Relaxed structures: ZrTiS4Br4

In ZrTiS4Br4, every S atom was replaced by O, Se or Te. Each began in the structure of ZrTiS4Br4, and the atoms and the lattice relaxed within its symmetry.

ZrTiS4Br4 (C2), relaxed in r2SCAN+D3(BJ) (our DFT code):
{"group": "C2", "cell": {"a": 6.656, "b": 11.803, "c": 6.926, "beta": 111.6}, "sites": [["Br", "4c", 0.2263, 0.204, 0.7549], ["Br", "4c", 0.2405, 0.7895, 0.7631], ["S", "4c", 0.136, 0.0039, 0.3043], ["S", "4c", 0.1917, 0.5059, 0.8855], ["Ti", "2a", 0, 0.1365, 0], ["Zr", "2a", 0, 0.8569, 0]]}

ZrTiS4Br4 (C2), relaxed in LDA (VASP):
{"group": "C2", "cell": {"a": 6.48, "b": 11.621, "c": 6.632, "beta": 109.12}, "sites": [["Br", "4c", 0.2346, 0.2028, 0.7518], ["Br", "4c", 0.2498, 0.2899, 0.2411], ["S", "4c", 0.1243, 0.004, 0.3101], ["S", "4c", 0.1903, 0.5062, 0.8863], ["Ti", "2a", 0, 0.1367, 0], ["Zr", "2a", 0, 0.8576, 0]]}

ZrTiS4Br4 (C2), relaxed in BEEF-vdW (VASP):
{"group": "C2", "cell": {"a": 6.839, "b": 11.92, "c": 7.385, "beta": 112.44}, "sites": [["Br", "4c", 0.2235, 0.2049, 0.7648], ["Br", "4c", 0.2374, 0.7894, 0.7746], ["S", "4c", 0.1371, 0.0036, 0.2887], ["S", "4c", 0.1986, 0.5056, 0.8911], ["Ti", "2a", 0, 0.1365, 0], ["Zr", "2a", 0, 0.8566, 0]]}

ZrTiS4Br4 (C2), relaxed in r2SCAN+rVV10 (VASP):
{"group": "C2", "cell": {"a": 6.656, "b": 11.808, "c": 6.921, "beta": 111.65}, "sites": [["Br", "4c", 0.2264, 0.2039, 0.7545], ["Br", "4c", 0.2406, 0.7897, 0.7627], ["S", "4c", 0.1369, 0.0038, 0.3049], ["S", "4c", 0.1914, 0.5058, 0.8848], ["Ti", "2a", 0, 0.1366, 0], ["Zr", "2a", 0, 0.8569, 0]]}

ZrTiS4Br4 (C2), relaxed in HSE06+D3(BJ) (our DFT code):
{"group": "C2", "cell": {"a": 6.546, "b": 11.671, "c": 6.766, "beta": 111.9}, "sites": [["Br", "4c", 0.2245, 0.203, 0.7519], ["Br", "4c", 0.239, 0.7901, 0.7586], ["S", "4c", 0.1394, 0.0042, 0.3097], ["S", "4c", 0.1869, 0.5061, 0.8834], ["Ti", "2a", 0, 0.136, 0], ["Zr", "2a", 0, 0.8572, 0]]}

ZrTiS4Br4 (C2), relaxed in rev-vdW-DF2 (CP2K):
{"group": "C2", "cell": {"a": 6.663, "b": 11.809, "c": 6.923, "beta": 111.9}, "sites": [["Br", "4c", 0.2263, 0.2027, 0.7528], ["Br", "4c", 0.2407, 0.7908, 0.7606], ["S", "4c", 0.1392, 0.0035, 0.3085], ["S", "4c", 0.1889, 0.5061, 0.8861], ["Ti", "2a", 0, 0.1366, 0], ["Zr", "2a", 0, 0.8574, 0]]}

ZrTiO4Br4 (C2), relaxed in rVV10 (our DFT code):
{"group": "C2", "cell": {"a": 6.652, "b": 10.633, "c": 6.726, "beta": 109.91}, "sites": [["Br", "4c", 0.2368, 0.1852, 0.7481], ["Br", "4c", 0.2476, 0.3061, 0.2441], ["O", "4c", 0.1045, 0.0062, 0.2388], ["O", "4c", 0.2391, 0.0069, 0.103], ["Ti", "2a", 0, 0.1345, 0], ["Zr", "2a", 0, 0.8565, 0]]}

ZrTiO4Br4 (C2), relaxed in HSE06+D3(BJ) (our DFT code):
{"group": "C2", "cell": {"a": 6.51, "b": 10.499, "c": 6.647, "beta": 109.58}, "sites": [["Br", "4c", 0.2366, 0.186, 0.7511], ["Br", "4c", 0.2473, 0.3051, 0.242], ["O", "4c", 0.1039, 0.0065, 0.2343], ["O", "4c", 0.2371, 0.0071, 0.1024], ["Ti", "2a", 0, 0.1333, 0], ["Zr", "2a", 0, 0.8572, 0]]}

ZrTiSe4Br4 (C2), relaxed in rVV10 (our DFT code):
{"group": "C2", "cell": {"a": 6.764, "b": 12.358, "c": 6.997, "beta": 112.84}, "sites": [["Br", "4c", 0.2224, 0.2083, 0.7533], ["Br", "4c", 0.2359, 0.7861, 0.7612], ["Se", "4c", 0.1393, 0.0026, 0.3337], ["Se", "4c", 0.1671, 0.5056, 0.8829], ["Ti", "2a", 0, 0.1377, 0], ["Zr", "2a", 0, 0.8571, 0]]}

ZrTiSe4Br4 (C2), relaxed in HSE06+D3(BJ) (our DFT code):
{"group": "C2", "cell": {"a": 6.591, "b": 12.053, "c": 6.828, "beta": 112.84}, "sites": [["Br", "4c", 0.2196, 0.2082, 0.7533], ["Br", "4c", 0.2337, 0.7857, 0.7601], ["Se", "4c", 0.1404, 0.0034, 0.3327], ["Se", "4c", 0.1648, 0.5057, 0.8815], ["Ti", "2a", 0, 0.1372, 0], ["Zr", "2a", 0, 0.8568, 0]]}

ZrTiTe4Br4 (C2), relaxed in rVV10 (our DFT code):
{"group": "C2", "cell": {"a": 6.999, "b": 12.944, "c": 7.428, "beta": 115.55}, "sites": [["Br", "4c", 0.2127, 0.2153, 0.7596], ["Br", "4c", 0.2268, 0.7807, 0.7712], ["Te", "4c", 0.138, 0.0017, 0.3527], ["Te", "4c", 0.1415, 0.5046, 0.8732], ["Ti", "2a", 0, 0.1421, 0], ["Zr", "2a", 0, 0.8531, 0]]}

ZrTiTe4Br4 (C2), relaxed in LDA (VASP):
{"group": "C2", "cell": {"a": 6.674, "b": 12.721, "c": 7.063, "beta": 116.66}, "sites": [["Br", "4c", 0.2069, 0.2132, 0.7604], ["Br", "4c", 0.2208, 0.7816, 0.7668], ["Te", "4c", 0.1211, 0.5045, 0.8625], ["Te", "4c", 0.1352, 0.0022, 0.3639], ["Ti", "2a", 0, 0.1419, 0], ["Zr", "2a", 0, 0.855, 0]]}

ZrTiTe4Br4 (C2), relaxed in BEEF-vdW (VASP):
{"group": "C2", "cell": {"a": 7.102, "b": 12.944, "c": 7.943, "beta": 115.3}, "sites": [["Br", "4c", 0.217, 0.2164, 0.7722], ["Br", "4c", 0.2301, 0.7803, 0.7883], ["Te", "4c", 0.1329, 0.0024, 0.3256], ["Te", "4c", 0.1516, 0.5041, 0.8835], ["Ti", "2a", 0, 0.1411, 0], ["Zr", "2a", 0, 0.8524, 0]]}

ZrTiTe4Br4 (C2), relaxed in r2SCAN+rVV10 (VASP):
{"group": "C2", "cell": {"a": 6.921, "b": 12.824, "c": 7.457, "beta": 115.01}, "sites": [["Br", "4c", 0.214, 0.2159, 0.7636], ["Br", "4c", 0.2282, 0.7802, 0.7762], ["Te", "4c", 0.1356, 0.0021, 0.3449], ["Te", "4c", 0.144, 0.5046, 0.8763], ["Ti", "2a", 0, 0.1418, 0], ["Zr", "2a", 0, 0.8527, 0]]}

ZrTiTe4Br4 (C2), relaxed in HSE06+D3(BJ) (our DFT code):
{"group": "C2", "cell": {"a": 6.8, "b": 12.581, "c": 7.177, "beta": 115.33}, "sites": [["Br", "4c", 0.21, 0.215, 0.7581], ["Br", "4c", 0.2245, 0.7806, 0.7679], ["Te", "4c", 0.1382, 0.5048, 0.8716], ["Te", "4c", 0.1392, 0.0024, 0.3542], ["Ti", "2a", 0, 0.1413, 0], ["Zr", "2a", 0, 0.8531, 0]]}

ZrTiTe4Br4 (C2), relaxed in rev-vdW-DF2 (CP2K):
{"group": "C2", "cell": {"a": 6.997, "b": 12.819, "c": 7.525, "beta": 115.74}, "sites": [["Br", "4c", 0.2132, 0.2148, 0.7636], ["Br", "4c", 0.2277, 0.7813, 0.776], ["Te", "4c", 0.1385, 0.0017, 0.3481], ["Te", "4c", 0.1411, 0.5047, 0.8735], ["Ti", "2a", 0, 0.1408, 0], ["Zr", "2a", 0, 0.8542, 0]]}

ZrTiSe4Br4 (C2), held on the lattice of ZrTiS4Br4, relaxed in r2SCAN+D3(BJ) (our DFT code):
{"group": "C2", "cell": {"a": 6.656, "b": 11.804, "c": 6.924, "beta": 111.58}, "sites": [["Br", "4c", 0.2239, 0.2072, 0.7519], ["Br", "4c", 0.2394, 0.7878, 0.7612], ["Se", "4c", 0.1361, 0.0026, 0.3298], ["Se", "4c", 0.1679, 0.5054, 0.883], ["Ti", "2a", 0, 0.1388, 0], ["Zr", "2a", 0, 0.8554, 0]]}

ZrTiSe4Br4 (C2), held on the lattice of ZrTiS4Br4, relaxed in rVV10 (our DFT code):
{"group": "C2", "cell": {"a": 6.699, "b": 11.934, "c": 6.901, "beta": 111.96}, "sites": [["Br", "4c", 0.2242, 0.2065, 0.7483], ["Br", "4c", 0.2393, 0.7884, 0.7567], ["Se", "4c", 0.1394, 0.0021, 0.3382], ["Se", "4c", 0.1633, 0.5055, 0.8809], ["Ti", "2a", 0, 0.1385, 0], ["Zr", "2a", 0, 0.8562, 0]]}

ZrTiSe4Br4 (C2), held on the lattice of ZrTiS4Br4, relaxed in HSE06+D3(BJ) (our DFT code):
{"group": "C2", "cell": {"a": 6.546, "b": 11.671, "c": 6.769, "beta": 111.91}, "sites": [["Br", "4c", 0.2209, 0.2069, 0.7489], ["Br", "4c", 0.2367, 0.7877, 0.7565], ["Se", "4c", 0.1401, 0.0029, 0.3355], ["Se", "4c", 0.1626, 0.5056, 0.8811], ["Ti", "2a", 0, 0.1383, 0], ["Zr", "2a", 0, 0.8557, 0]]}
